Relaxed structures from a DFT study of interstitial O in a stack of amorphous Al2O3 between Mo(110) electrodes

They can include metastable forms and reference structures, such as a clean host or a free molecule. Learned potentials proposed many of the starting structures, and made any amorphous part.

A periodic cell (Al66Mo80O100), relaxed in r2SCAN:
246
Lattice="10.3305 0 0 -0.961 10.8722 0 0.2817 -0.5914 27.2371" pbc="T T T"
Mo 1.261 0.73 0.018
Mo 8.945 1.412 0.047
Mo 8.739 4.176 0.024
Mo 0.819 6.135 0.046
Mo 5.483 10.563 0.036
Mo 3.639 2.801 0.056
Mo 6.098 4.958 0.076
Mo 8.553 6.871 0.063
Mo 2.026 7.23 2.148
Mo 7.014 8.634 2.125
Mo 4.392 9.336 2.141
Mo 1.789 9.981 2.117
Mo 7.779 0.495 2.176
Mo 5.105 1.176 2.182
Mo 2.496 1.829 2.151
Mo -0.134 2.498 2.187
Mo 7.516 3.15 2.2
Mo 4.883 3.88 2.158
Mo 2.256 4.53 2.163
Mo -0.366 5.141 2.176
Mo 7.268 5.914 2.179
Mo 4.619 6.59 2.188
Mo -0.633 7.898 2.187
Mo -0.85 10.656 2.197
Mo 4.002 0.206 4.404
Mo 1.315 0.823 4.428
Mo 8.973 1.446 4.431
Mo 6.347 2.18 4.413
Mo 3.666 2.839 4.422
Mo 1.048 3.485 4.396
Mo 8.726 4.177 4.421
Mo 6.005 4.813 4.423
Mo 3.428 5.531 4.41
Mo 0.849 6.17 4.385
Mo 8.196 6.744 4.398
Mo 5.782 7.594 4.413
O -0.478 7.737 4.367
Mo 3.222 8.307 4.412
Mo 0.81 9.182 4.413
Mo 8.203 9.684 4.434
Mo 5.635 10.315 4.404
Mo 5.159 1.12 6.644
Mo -0.381 5.161 6.586
Mo 7.229 5.854 6.65
Mo 4.641 6.615 6.636
Mo -0.618 7.929 6.645
Mo 7.023 8.649 6.64
Mo -0.858 10.666 6.636
Mo 7.789 0.473 6.694
Mo 2.502 1.842 6.685
Mo -0.136 2.499 6.658
Mo 7.556 3.173 6.663
Mo 4.896 3.848 6.699
Mo 2.253 4.561 6.653
Mo 2.017 7.253 6.676
Mo 4.402 9.311 6.66
Mo 1.79 9.976 6.699
Mo 8.546 6.86 8.628
Mo 3.905 0.114 8.84
Mo 9.159 1.457 8.811
Mo 3.736 2.773 8.836
Mo 3.366 5.47 8.753
Mo 5.781 7.581 8.759
Mo 0.511 8.97 8.788
Mo 1.363 0.729 8.916
Mo 6.28 2.119 8.944
Mo 0.97 3.641 8.882
Mo 8.799 4.222 8.863
Mo 5.979 4.938 8.903
Mo 0.697 6.276 8.936
Mo 3.193 8.152 8.873
Mo 5.656 10.394 8.935
Mo 8.251 9.619 8.973
O 7.196 3.712 9.996
O 2.709 4.046 10.242
O 9.808 3.048 10.293
O 1.338 7.696 10.416
O 4.374 7.761 10.757
O 3.98 -0.214 11.036
O 1.179 1.01 11.029
Al 8.3 7.746 11.037
Al 7.816 0.538 11.073
Al 4.981 1.41 11.16
O 5.522 4.963 11.22
Al 4.442 9.522 11.182
Al 9.469 10.436 11.152
Al 5.335 6.602 11.647
Al 6.934 3.983 11.757
O 3.459 1.984 11.917
O 7.98 2.205 11.915
Al 2.603 3.476 11.905
Al 2.539 0.363 11.995
O 6.949 7.246 12.062
Al 0.807 8.025 12.094
Al 9.58 3.212 12.185
O 8.539 4.724 12.158
O 0.491 9.734 12.175
O 9.073 -0.104 12.314
O 9.521 7.324 12.383
O 0.965 3.67 12.554
O 5.88 1.047 12.75
O 4.042 9.434 12.954
O 6.292 3.517 13.392
O 3.262 4.172 13.413
Al 8.972 5.901 13.377
O 4.888 6.912 13.361
O 1.85 7.606 13.523
Al 7.397 2.089 13.635
O 2.993 0.239 13.757
Al 4.8 0.189 13.846
Al 6.595 7.391 13.82
Al 3.596 8.015 13.842
O 9.042 2.893 14.007
Al 7.915 10.358 14.007
Al 1.582 4.338 14.204
Al 4.771 3.727 14.282
O 0.129 5.593 14.274
O 6.996 8.951 14.274
O 7.619 6.127 14.531
O 7.751 0.706 14.72
O 10.435 -0.295 14.915
Al 1.89 -0.117 15.086
Al 1.159 6.822 15.051
O 4.586 2.206 15.155
O 1.024 3.129 15.301
O 5.174 5.101 15.355
O 2.379 5.597 15.374
O 4.387 10.44 15.361
O 3.8 7.87 15.594
Al 9.561 3.273 15.698
O 1.665 9.344 15.876
Al 3.92 6.137 16.036
Al 6.928 -0.096 16.139
Al 6.822 5.346 16.145
O 7.897 3.838 16.25
O 2.068 1.144 16.293
Al 9.87 -0.03 16.612
Al 3.742 1.632 16.572
Al 3.516 9.457 16.64
O 0.437 7.091 16.662
O 7.459 9.895 16.71
O 9.75 1.743 16.892
O 6.717 6.885 17.048
Al 1.373 2.713 17.098
O 6.789 1.245 17.305
O 0.2 4.158 17.253
Al 0.844 8.671 17.388
O 4.243 0.282 17.554
Al 6.979 2.968 17.64
Al 6.717 8.517 17.639
O 5.197 9.531 17.554
O -0.28 10.021 17.598
O 3.148 2.912 17.696
O 5.997 4.4 17.699
O 4.018 6.205 17.738
Al 0.392 5.74 17.906
O 2.605 8.673 18.088
Al 5.709 0.324 18.64
Al 9.518 1.933 18.683
O 8.271 3.159 18.916
Al 5.301 5.548 18.86
O 1.727 6.197 18.991
Al 3.245 7.197 18.996
O 0.849 2.342 19.074
O 9.371 0.277 19.198
O 9.519 5.956 19.167
O 0.353 8.435 19.191
O 5.547 2.159 19.262
Al 3.97 2.96 19.27
O 7.343 8.564 19.314
Al -0.561 9.95 19.447
Al 2.193 9.654 19.641
Al 8.378 4.768 19.689
O 4.94 7.177 19.75
O 3.967 4.619 19.849
O 3.748 10.3 19.944
O 1.877 -0.062 20.04
O 6.921 0.288 20.051
O 6.708 5.283 20.068
Al 0.797 7.035 20.306
Al 7.393 10.139 20.374
Al 1.572 1.617 20.514
Al 6.442 7.623 20.633
O 2.352 8.162 20.589
O 3.238 2.133 20.689
Al 6.503 1.878 20.889
O 9.032 9.836 21.154
O 9.108 4.587 21.344
Al 3.22 5.036 21.421
Al 4.733 10.085 21.393
O 8.104 2.037 21.496
O 6.279 9.181 21.47
O 5.634 3.305 21.628
O -0.359 7.463 21.624
O 1.906 6.139 21.674
Al 6.168 4.993 21.92
O 0.566 2.044 21.96
O 7.275 6.626 21.974
Al 9.342 2.988 22.112
O 4.601 5.865 22.145
O 5.404 0.86 22.158
Al 8.984 6.154 22.155
Al 4.189 2.434 22.253
Al 2.635 7.722 22.362
O 3.898 8.966 22.501
O 2.929 3.743 22.581
Al -0.463 9.07 22.581
O 1.372 -0.281 23.425
O 1.217 8.308 23.486
O 8.392 8.875 23.641
Al 0.672 1.319 23.655
O 9.261 3.494 23.795
O 6.158 4.733 23.768
O 8.922 6.148 23.898
O 4.376 2.179 24.023
Al 4.774 5.986 23.96
O 5.844 7.418 24.034
O 5.752 10.238 23.989
Al 5.49 0.718 24.07
O 9.287 0.949 24.051
O 3.315 7.141 24.075
Al 7.592 7.322 24.149
Al 4.608 8.787 24.198
Al 7.484 10.28 24.239
Al 2.364 3.939 24.276
O 1.155 5.298 24.444
O 6.72 1.969 24.703
O 1.472 2.481 24.712
Al 1.508 9.815 24.703
O 3.306 10.259 24.686
Al 5.473 3.423 24.853
O 3.895 4.664 24.905
Al 9.735 4.873 24.907
Al 1.658 7.02 24.874
Al 8.462 2.358 24.965
O 7.753 7.436 25.949
O 4.91 8.489 26.028
O 7.53 10.144 25.995
Mo 1.284 2.807 27.049
Mo 4.179 -0.364 27.071
Mo 6.57 1.704 27.148
Mo 3.748 4.984 27.104
Mo 0.865 8.397 27.131
Mo 6.086 7.048 27.194
Mo 3.461 7.584 27.226
Mo 8.607 8.939 27.233
